Relaxed surfaces of AgO2Ni (P1)

Miller indices refer to the conventional cell with roughly a = 5.7 Å, b = 8.5 Å, c = 14.2 Å, alpha = 90.0°, beta = 86.1°, gamma = 120.2°. A slab's termination, or an adsorbate's site, needn't be the most stable one. Unless it was free, the lattice is the bulk crystal's, which may come from another functional.

A (100) slab (36 Ag, 36 Ni and 72 O atoms, net moment 17.2 μB), relaxed in r2SCAN with the first 59 atoms held:
144
Lattice="8.5762 0 0 0.0969 14.1784 0 0 0 29.0177" pbc="T T F"
O 7.071 4.808 11.387
O 4.125 4.873 11.442
O 1.483 4.88 11.467
Ag 2.816 6.654 11.766
O 1.501 8.43 12.092
O 4.141 8.434 12.063
O 7.129 8.493 12.139
O 2.876 2.902 12.295
O 5.651 2.992 12.34
O 8.479 3.049 12.373
Ag 2.774 0.694 12.485
Ag 5.631 0.752 12.479
Ag 8.502 0.805 12.497
Ni 2.833 9.489 12.856
Ni 5.708 9.456 12.873
Ni 8.527 9.471 12.885
Ni 1.353 4.041 13.111
Ni 4.21 3.958 13.082
Ni 7.046 4.045 13.1
Ag 4.3 12.671 13.416
Ag 1.473 12.684 13.463
Ag 7.229 12.763 13.532
O 1.421 10.474 13.61
O 4.255 10.472 13.588
O 7.108 10.618 13.698
O 2.835 4.969 13.806
O 5.586 4.984 13.81
O 8.362 5.073 13.896
O 2.928 8.623 14.505
O 5.708 8.693 14.581
O 8.462 8.701 14.589
O 4.202 3.051 14.697
O 1.291 3.202 14.783
O 7.05 3.211 14.803
Ag 1.318 0.909 14.922
Ag 4.179 0.886 14.913
Ag 7.037 0.968 14.931
Ni 4.254 9.639 15.292
Ni 1.358 9.654 15.288
Ni 7.099 9.717 15.317
Ni 2.771 4.198 15.509
Ni 5.593 4.224 15.522
Ni 8.464 4.197 15.528
Ag 2.842 12.852 15.897
Ag 5.781 12.895 15.915
O 2.823 10.641 16.027
O 5.657 10.684 16.06
O 8.412 10.776 16.095
O 1.223 5.247 16.305
O 4.169 5.183 16.25
O 7.157 5.255 16.329
Ag 8.49 7.029 16.629
O 1.24 8.808 16.925
O 7.175 8.804 16.955
O 4.227 8.868 17.001
O 8.55 3.277 17.158
O 2.749 3.366 17.203
O 5.577 3.424 17.235
Ag 2.729 1.127 17.342
O 7.191 8.715 7.028
O 1.298 8.656 7.065
O 2.791 2.843 7.383
O 5.651 2.841 7.376
O 8.512 2.838 7.387
Ag 2.776 0.695 7.614
Ag 5.643 0.693 7.612
Ag 8.505 0.693 7.618
Ni 2.712 9.274 7.912
Ni 5.796 9.269 7.943
O 4.257 10.264 7.873
Ni 8.538 9.441 7.96
Ni 1.362 3.685 8.217
Ni 4.221 3.684 8.208
Ni 7.082 3.685 8.208
Ag 4.341 12.464 8.281
Ag 7.199 12.562 8.432
Ag 1.515 12.567 8.47
O 1.36 10.407 8.846
O 7.162 10.395 8.857
O 2.792 4.641 9.009
O 5.648 4.642 8.991
O 8.512 4.64 8.999
O 2.826 8.464 9.634
O 5.694 8.462 9.649
O 8.567 8.454 9.715
Ag 4.19 0.513 10.016
O 1.362 2.808 10.038
O 4.227 2.787 10.005
O 7.076 2.796 10.023
Ag 1.344 0.599 10.062
Ag 7.058 0.597 10.066
Ni 1.417 9.402 10.434
Ni 4.252 9.398 10.395
Ni 7.135 9.382 10.449
Ni 2.803 3.796 10.663
Ni 5.644 3.845 10.652
Ni 8.511 3.861 10.669
Ag 5.686 12.525 10.95
Ag 8.657 12.55 10.996
O 5.687 10.344 11.202
O 8.569 10.348 11.236
O 2.829 10.386 11.195
Ag 8.461 1.073 17.379
Ag 5.6 1.172 17.405
Ni 2.767 9.821 17.727
Ni 5.621 9.821 17.724
Ni 8.481 9.881 17.719
Ni 1.308 4.336 17.956
Ni 4.133 4.416 17.971
Ni 7.035 4.392 17.99
Ag 1.401 13.065 18.281
O 1.346 10.872 18.353
O 7.038 10.852 18.394
Ag 7.12 13.05 18.36
Ag 4.312 13.07 18.388
O 4.121 10.879 18.512
O 8.49 5.322 18.642
O 2.698 5.376 18.617
O 5.442 5.507 18.733
O 5.613 8.929 19.362
O 2.725 8.989 19.356
O 8.488 9.036 19.395
O 1.324 3.453 19.639
O 4.139 3.515 19.656
O 6.995 3.472 19.661
Ag 7.08 1.228 19.832
Ag 4.092 1.262 19.842
Ag 1.312 1.183 19.924
Ag 4.787 7.107 20.089
Ni 4.188 9.888 20.204
Ni 1.337 9.984 20.172
Ni 7.048 9.974 20.18
Ni 2.7 4.536 20.419
Ni 8.442 4.479 20.449
Ni 5.608 4.454 20.462
Ag 2.893 12.98 20.727
Ag 8.561 13.01 20.717
O 5.613 10.847 20.859
O 2.769 10.827 20.977
O 8.481 10.872 20.97
O 4.165 5.447 21.163
O 1.285 5.215 21.277
O 7.021 5.235 21.269
O 4.242 8.548 21.379

A (012) slab (36 Ag, 36 Ni and 72 O atoms, net moment 11.1 μB), relaxed in r2SCAN with the first 82 atoms held:
144
Lattice="5.675 0 0 1.6938 19.9668 0 0 0 32.3104" pbc="T T F"
O 2.639 6.403 11.351
O 2.109 2.468 12.449
O 4.951 2.453 12.418
Ni 0.696 1.242 12.484
Ni 3.524 1.238 12.475
Ag 5.274 16.694 12.451
O 3.812 19.934 12.563
O 6.645 19.961 12.563
O 3.896 10.633 12.657
Ni 2.568 9.353 12.831
O 1.132 10.575 12.772
O 1.267 8.001 12.945
Ni 5.399 9.322 12.875
Ag 2.509 13.863 12.929
O 3.958 8.133 12.956
Ag 5.339 13.854 12.955
Ag 2.331 6.133 13.552
O 0.708 4.136 14.134
Ag 3.787 18.399 14.147
Ni 4.941 2.947 14.214
O 3.4 4.266 14.152
Ag 6.67 18.42 14.153
O 3.533 1.699 14.329
Ni 2.096 2.922 14.27
O 0.763 1.645 14.439
O 2.541 12.297 14.54
O 5.392 12.266 14.545
O 2.556 9.794 14.642
Ni 1.139 11.023 14.626
Ni 3.969 11.023 14.615
Ag 6.712 15.633 14.622
Ag 3.865 15.652 14.603
O 5.384 9.81 14.674
O 2.025 5.853 15.752
Ni 0.618 4.673 15.941
O 4.75 6.001 15.901
Ag 0.701 0.195 16.032
Ag 3.492 0.214 15.978
Ni 3.443 4.672 15.972
O 2.161 3.323 16.083
O 4.877 3.46 16.065
O 6.758 14.004 16.242
O 3.796 14.138 16.223
Ni 2.505 12.786 16.344
Ag 5.24 17.381 16.343
O 1.216 11.454 16.423
Ni 5.349 12.78 16.381
Ag 2.403 17.345 16.382
O 3.929 11.608 16.569
O 6.241 7.658 17.637
Ag 4.87 1.932 17.669
Ni 1.986 6.447 17.702
Ni 4.814 6.443 17.693
O 3.399 7.673 17.668
O 0.566 5.199 17.781
O 3.409 5.172 17.781
O 5.186 15.838 17.875
Ni 3.858 14.558 18.049
O 2.422 15.78 17.991
Ni 6.69 14.527 18.093
Ag 3.799 19.068 18.148
O 2.557 13.206 18.164
O 5.248 13.338 18.174
Ag 6.629 19.059 18.173
Ag 3.621 11.338 18.77
Ag 3.383 3.637 19.365
Ag 0.591 3.658 19.371
Ni 6.231 8.152 19.432
O 1.998 9.341 19.352
O 4.69 9.471 19.37
O 4.823 6.904 19.547
Ni 3.386 8.127 19.489
O 2.054 6.85 19.657
Ag 0.633 0.871 19.84
Ag 3.462 0.891 19.821
Ni 2.429 16.228 19.844
Ni 5.259 16.228 19.834
O 3.831 17.502 19.758
O 6.682 17.471 19.763
O 3.846 14.999 19.861
O 6.674 15.015 19.892
O 3.315 11.058 20.97
O 2.408 17.167 7.335
O 5.245 17.167 7.33
O 2.409 14.746 7.396
O 5.248 14.743 7.402
Ni 3.827 15.929 7.414
Ni 6.665 15.929 7.414
Ag 2.451 13.097 8.766
Ag 5.291 13.077 8.751
O 3.824 18.94 8.957
O 6.656 18.941 8.959
Ni 2.403 17.723 9.1
Ni 5.241 17.72 9.092
O 3.824 16.526 9.336
O 6.663 16.523 9.338
Ag 2.523 10.471 9.502
Ag 5.364 10.46 9.523
O 0.703 0.684 10.558
O 3.534 0.741 10.661
Ni 3.804 19.476 10.741
Ni 6.663 19.481 10.742
Ag 3.873 14.901 10.752
Ag 6.74 14.897 10.763
O 5.466 6.428 10.915
O 5.239 18.25 10.911
O 2.396 18.261 10.907
O 2.592 8.822 10.968
O 5.457 8.806 10.985
Ni 1.187 7.52 11.072
Ni 4.056 7.541 11.129
Ag 3.923 12.204 11.116
Ag 1.092 12.181 11.153
Ag 4.804 5.403 21.224
Ni 1.909 9.897 21.191
Ni 4.751 9.92 21.249
Ag 2.042 5.371 21.261
O 3.358 8.631 21.317
O 6.172 8.636 21.317
O 2.354 19.202 21.431
O 5.097 19.319 21.419
O 6.159 10.994 21.46
Ag 2.013 2.642 21.584
Ag 4.864 2.662 21.575
Ni 3.786 17.993 21.565
Ni 6.632 17.984 21.591
O 2.498 16.66 21.651
O 5.212 16.824 21.802
Ag 6.263 7.035 22.806
O 2.04 1.019 23.038
O 4.881 1.016 23.019
Ni 5.155 19.799 23.238
Ni 2.325 19.769 23.268
O 3.77 18.519 23.387
O 6.549 18.55 23.411
Ag 3.445 4.279 23.455
Ag 0.604 4.381 23.549
Ag 5.177 16.744 24.093
O 0.626 0.346 25.033
O 3.465 0.344 25.028
Ni 2.047 1.591 24.965
Ni 4.883 1.59 24.959
O 0.626 2.777 24.983
O 3.465 2.775 25.024

A (010) slab (24 Ag, 24 Ni and 48 O atoms, net moment 13.4 μB), relaxed in r2SCAN with the first 36 atoms held:
96
Lattice="5.675 0 0 -0.8863 14.151 0 0 0 29.5459" pbc="T T F"
O 0.38 9.553 12.136
O 3.208 9.541 12.169
O 1.222 5.89 12.615
O 4.065 5.903 12.583
Ni 1.792 10.404 13.024
Ni 4.638 10.396 13.031
Ag 2.606 1.766 13.336
O 2.647 3.985 13.317
Ag 5.49 1.713 13.358
O -0.123 3.867 13.352
O 0.365 11.32 13.912
O 3.216 11.295 13.894
Ag 3.163 13.54 13.991
Ag 0.333 13.565 13.98
Ni 1.21 4.854 14.18
Ni 4.054 4.913 14.16
O 4.715 9.362 14.563
O 1.753 9.358 14.775
O -0.178 5.775 14.983
O 2.514 5.849 15.091
Ni 0.328 10.319 15.492
Ni 3.173 10.289 15.512
Ag 3.984 1.679 15.745
O 1.275 3.788 15.7
O 3.99 3.894 15.788
Ag 1.444 7.552 16.063
O 4.582 11.218 16.321
O 1.62 11.322 16.408
Ag 1.689 13.539 16.43
Ag 4.535 13.512 16.429
Ni -0.269 4.805 16.599
Ni 2.557 4.781 16.619
O 0.381 9.261 17.031
O 3.072 9.342 17.135
O 1.139 5.741 17.342
O 3.864 5.73 17.551
O 3.203 9.796 7.254
O 0.358 9.591 7.405
O 1.027 6.179 7.927
Ni 1.798 10.514 8.111
Ni 4.606 10.538 8.098
Ag 2.573 2.023 8.418
O -0.218 4.154 8.542
O 2.65 4.169 8.482
Ag 0.073 7.858 8.816
O 0.357 11.511 8.931
O 3.213 11.507 8.942
Ag 0.36 13.759 9.042
Ag 3.139 13.765 9.05
Ni 4.068 5.012 9.312
Ni 1.224 5.065 9.284
O 4.675 9.534 9.844
O 1.771 9.574 9.862
O 2.663 5.957 10.147
O -0.203 5.989 10.157
Ni 0.379 10.548 10.579
Ni 3.206 10.509 10.58
Ag 4.087 1.848 10.721
Ag 1.182 1.851 10.767
O 1.233 4.057 10.915
O 4.071 4.019 11.037
O 1.789 11.529 11.331
O 4.619 11.459 11.426
Ag 1.75 13.723 11.522
Ag 4.589 13.683 11.507
Ni 2.645 5.004 11.742
Ni -0.189 4.986 11.771
Ni 4.535 10.215 17.953
Ni 1.696 10.267 17.954
Ag 2.53 1.576 18.173
Ag 5.412 1.592 18.181
O 2.525 3.773 18.202
O 5.356 3.799 18.211
O 0.265 11.184 18.709
O 3.086 11.242 18.714
Ag 0.254 13.378 18.866
Ag 3.096 13.436 18.896
Ni 1.1 4.687 19.091
Ni 3.931 4.701 19.089
O 1.696 9.265 19.517
O 4.522 9.259 19.528
O -0.328 5.581 19.917
O 2.519 5.571 19.927
Ni 0.272 10.123 20.413
Ni 3.11 10.134 20.408
O 1.098 3.395 20.692
O 3.942 3.672 20.744
Ag 1.134 1.239 20.767
Ag 3.968 1.372 20.769
O 1.689 10.881 21.33
O 4.529 10.88 21.331
Ag 1.68 13.038 21.313
Ag 4.5 13.036 21.317
Ni -0.232 4.539 21.486
Ni 2.441 4.532 21.49
O 1.106 5.212 22.416

A (012) slab (36 Ag, 36 Ni and 72 O atoms, net moment 12.8 μB), relaxed in r2SCAN with the first 82 atoms held:
144
Lattice="5.675 0 0 1.6938 19.9668 0 0 0 32.3104" pbc="T T F"
O 2.639 6.403 11.351
O 2.109 2.468 12.449
O 4.951 2.453 12.418
Ni 0.696 1.242 12.484
Ni 3.524 1.238 12.475
Ag 5.274 16.694 12.451
O 3.812 19.934 12.563
O 6.645 19.961 12.563
O 3.896 10.633 12.657
Ni 2.568 9.353 12.831
O 1.132 10.575 12.772
O 1.267 8.001 12.945
Ni 5.399 9.322 12.875
Ag 2.509 13.863 12.929
O 3.958 8.133 12.956
Ag 5.339 13.854 12.955
Ag 2.331 6.133 13.552
O 0.708 4.136 14.134
Ag 3.787 18.399 14.147
Ni 4.941 2.947 14.214
O 3.4 4.266 14.152
Ag 6.67 18.42 14.153
O 3.533 1.699 14.329
Ni 2.096 2.922 14.27
O 0.763 1.645 14.439
O 2.541 12.297 14.54
O 5.392 12.266 14.545
O 2.556 9.794 14.642
Ni 1.139 11.023 14.626
Ni 3.969 11.023 14.615
Ag 6.712 15.633 14.622
Ag 3.865 15.652 14.603
O 5.384 9.81 14.674
O 2.025 5.853 15.752
Ni 0.618 4.673 15.941
O 4.75 6.001 15.901
Ag 0.701 0.195 16.032
Ag 3.492 0.214 15.978
Ni 3.443 4.672 15.972
O 2.161 3.323 16.083
O 4.877 3.46 16.065
O 6.758 14.004 16.242
O 3.796 14.138 16.223
Ni 2.505 12.786 16.344
Ag 5.24 17.381 16.343
O 1.216 11.454 16.423
Ni 5.349 12.78 16.381
Ag 2.403 17.345 16.382
O 3.929 11.608 16.569
O 6.241 7.658 17.637
Ag 4.87 1.932 17.669
Ni 1.986 6.447 17.702
Ni 4.814 6.443 17.693
O 3.399 7.673 17.668
O 0.566 5.199 17.781
O 3.409 5.172 17.781
O 5.186 15.838 17.875
Ni 3.858 14.558 18.049
O 2.422 15.78 17.991
Ni 6.69 14.527 18.093
Ag 3.799 19.068 18.148
O 2.557 13.206 18.164
O 5.248 13.338 18.174
Ag 6.629 19.059 18.173
Ag 3.621 11.338 18.77
Ag 3.383 3.637 19.365
Ag 0.591 3.658 19.371
Ni 6.231 8.152 19.432
O 1.998 9.341 19.352
O 4.69 9.471 19.37
O 4.823 6.904 19.547
Ni 3.386 8.127 19.489
O 2.054 6.85 19.657
Ag 0.633 0.871 19.84
Ag 3.462 0.891 19.821
Ni 2.429 16.228 19.844
Ni 5.259 16.228 19.834
O 3.831 17.502 19.758
O 6.682 17.471 19.763
O 3.846 14.999 19.861
O 6.674 15.015 19.892
O 3.315 11.058 20.97
Ag 3.901 11.355 7.319
O 2.406 17.168 7.332
O 5.244 17.168 7.327
O 2.409 14.744 7.365
O 5.247 14.742 7.368
Ni 3.825 15.929 7.404
Ni 6.664 15.93 7.403
Ag 2.439 13.15 8.829
Ag 5.33 13.154 8.833
O 3.822 18.936 8.956
O 6.655 18.937 8.959
Ni 2.401 17.718 9.099
Ni 5.24 17.715 9.091
O 3.822 16.518 9.331
O 6.661 16.516 9.333
Ag 2.503 10.405 9.453
Ag 5.347 10.405 9.458
O 0.703 0.681 10.557
O 3.533 0.738 10.661
Ni 3.804 19.473 10.741
Ni 6.662 19.478 10.741
Ag 3.868 14.907 10.771
Ag 6.736 14.887 10.772
O 5.463 6.433 10.913
O 5.237 18.245 10.909
O 2.395 18.257 10.906
O 2.587 8.834 10.975
O 5.457 8.819 10.987
Ni 1.184 7.527 11.071
Ni 4.055 7.546 11.127
Ag 3.913 12.184 11.121
Ag 1.079 12.142 11.153
Ni 1.913 9.867 21.165
Ni 4.777 9.875 21.199
Ag 2.029 5.481 21.35
Ag 4.867 5.533 21.338
O 3.362 8.617 21.302
O 6.179 8.607 21.265
O 6.181 10.984 21.339
O 2.355 19.207 21.424
O 5.1 19.32 21.413
Ag 4.856 2.692 21.545
Ag 2.015 2.665 21.556
Ni 3.787 17.997 21.562
Ni 6.633 17.989 21.589
O 2.497 16.665 21.651
O 5.212 16.829 21.807
O 2.039 1.033 23.037
O 4.888 1.028 23.018
Ni 5.157 19.811 23.232
Ni 2.326 19.781 23.262
Ag 0.599 4.236 23.446
Ag 3.448 4.233 23.448
O 3.768 18.534 23.381
O 6.554 18.564 23.406
Ag 5.182 16.762 24.099
O 0.628 0.342 25.031
O 3.468 0.34 25.022
Ni 2.048 1.585 24.978
Ni 4.887 1.585 24.973
O 0.629 2.77 25.042
O 3.467 2.767 25.044
